Relaxed structures: In0.75Al0.25As/InAs0.875Sb0.125 on In0.875Al0.125As(001)

Each layer is strained to the substrate's lattice, and an alloy is one quasirandom cell.

Bulk In0.75Al0.25As, strained in its (001) plane (4 Al, 16 As and 12 In atoms), relaxed in r2SCAN+rVV10:
32
Lattice="8.5334 0 0 0 8.5334 0 0 0 11.8249" pbc="T T T"
In 4.283 0.021 0.711
In 8.517 0.023 0.702
Al 4.285 4.248 0.718
In 8.518 4.246 0.707
As 2.244 4.254 2.126
As 2.141 0.007 2.215
As 6.392 -0.001 2.243
As 6.291 4.266 2.153
In 2.195 2.153 3.717
In 6.34 2.154 3.724
In 2.196 6.377 3.723
In 6.344 6.378 3.729
As 0.001 2.142 5.146
As 8.528 6.391 5.175
As 4.266 2.133 5.354
As 4.282 6.399 5.38
Al 4.283 0.017 6.69
In 8.51 0.017 6.682
Al 4.283 4.249 6.682
In 8.511 4.251 6.677
As 2.232 4.266 8.038
As 2.24 0.001 8.068
As 6.296 4.167 8.128
As 6.285 0.1 8.157
In 2.184 2.15 9.584
Al 6.346 2.152 9.58
In 2.19 6.383 9.58
In 6.347 6.385 9.577
As 8.432 2.136 10.94
As 0.002 6.401 11.028
As 4.368 2.236 11.085
As 4.269 6.299 11.176

Bulk InAs0.875Sb0.125, strained in its (001) plane (InAs0.875Sb0.125), relaxed in r2SCAN+rVV10:
{"group": "C2", "cell": {"a": 12.068, "b": 12.068, "c": 12.527, "beta": 90.0}, "sites": [["As", "4c", 0.123, 0.1247, 0.1272], ["As", "4c", 0.123, 0.1255, 0.6228], ["As", "4c", 0.1245, 0.3729, 0.3772], ["As", "4c", 0.1246, 0.8774, 0.8726], ["As", "4c", 0.1254, 0.877, 0.3771], ["As", "4c", 0.1259, 0.3725, 0.8729], ["As", "4c", 0.1271, 0.6246, 0.6228], ["In", "2a", 0, 0.0005, 0], ["In", "2a", 0, 0.4889, 0], ["In", "2b", 0, 0.0015, 0.5], ["In", "2b", 0, 0.5001, 0.5], ["In", "4c", 0.0007, 0.2491, 0.7484], ["In", "4c", 0.0052, 0.755, 0.7431], ["In", "4c", 0.2446, 0.9959, 0.7414], ["In", "4c", 0.2452, 0.255, 0.0073], ["In", "4c", 0.2493, 0.2493, 0.5016], ["In", "4c", 0.2498, 0.0001, 0.2501], ["Sb", "4c", 0.1267, 0.6255, 0.1268]]}

A superlattice of the two layers (5 Al, 45 As, 43 In and 3 Sb atoms), relaxed in r2SCAN:
96
Lattice="8.5334 0 0 0 8.5334 0 0 0 36.5283" pbc="T T T"
In 0.005 4.289 0.737
Al 4.256 4.276 0.675
In 4.233 8.529 0.691
In 0.034 8.512 0.775
As 2.26 4.288 2.145
As 6.269 4.278 2.115
As 6.367 8.525 2.206
As 2.168 8.514 2.284
In 2.204 2.169 3.713
In 6.329 2.156 3.683
In 6.329 6.379 3.71
In 2.211 6.366 3.78
As 8.524 2.148 5.115
As 8.509 6.389 5.17
As 4.276 2.138 5.342
As 4.302 6.397 5.401
Al 4.286 0.024 6.681
In 8.503 0.025 6.661
Al 4.288 4.245 6.678
In 8.5 4.246 6.664
As 2.238 0.003 8.047
As 2.23 4.264 8.019
As 6.283 0.104 8.143
As 6.292 4.163 8.116
In 2.19 2.149 9.566
Al 6.342 2.153 9.559
In 2.197 6.384 9.561
In 6.339 6.383 9.554
As 8.427 2.14 10.895
As 8.531 6.397 10.987
As 4.376 2.238 11.071
As 4.273 6.299 11.169
In 4.302 0.027 12.527
In 8.494 0.026 12.465
Al 4.289 4.244 12.538
In 8.512 4.243 12.485
As 2.222 4.239 13.912
As 2.114 0.022 13.957
As 6.312 4.26 13.968
As 6.417 0.003 14.064
In 2.149 6.399 15.445
In 2.146 2.13 15.498
In 6.389 6.371 15.545
In 6.391 2.158 15.557
As 0.027 2.131 17.046
As 0.037 6.402 17.017
As 4.232 6.419 17.043
As 4.244 2.11 17.068
In 0.097 4.275 18.545
In 4.169 4.272 18.545
In 0.011 8.524 18.595
In 4.26 8.523 18.63
As 2.135 4.273 20.182
Sb 6.398 4.278 20.161
As 2.128 8.524 20.166
As 6.409 8.522 20.153
In 2.144 2.126 21.702
In 2.132 6.405 21.727
In 6.39 2.045 21.775
In 6.402 6.489 21.806
As 0.018 2.118 23.248
As 4.249 2.118 23.292
As 0.02 6.412 23.304
As 4.248 6.414 23.305
In 0.012 0.027 24.813
In 4.256 0.002 24.848
In 0 4.238 24.795
In 4.269 4.263 24.83
As 2.117 0.025 26.351
As 6.418 0.023 26.353
As 2.116 4.241 26.358
As 6.42 4.241 26.359
In 2.052 6.415 27.834
In 2.13 2.115 27.925
In 6.406 2.128 27.943
In 6.492 6.402 27.854
As 0.014 2.1 29.48
As 4.255 2.096 29.471
As 0.018 6.44 29.477
Sb 4.259 6.42 29.48
In 0.082 4.269 30.949
In 0.002 0.007 31.095
In 4.172 4.164 31.053
In 4.271 0.086 31.16
As 2.097 4.247 32.624
Sb 6.426 4.249 32.628
As 2.127 0.021 32.672
As 6.41 0.028 32.686
In 2.122 2.153 34.213
In 2.15 6.382 34.167
In 6.41 2.077 34.318
In 6.381 6.468 34.264
As 0.025 6.419 35.726
As 0.031 2.116 35.795
As 4.236 2.23 35.801
As 4.238 6.308 35.784
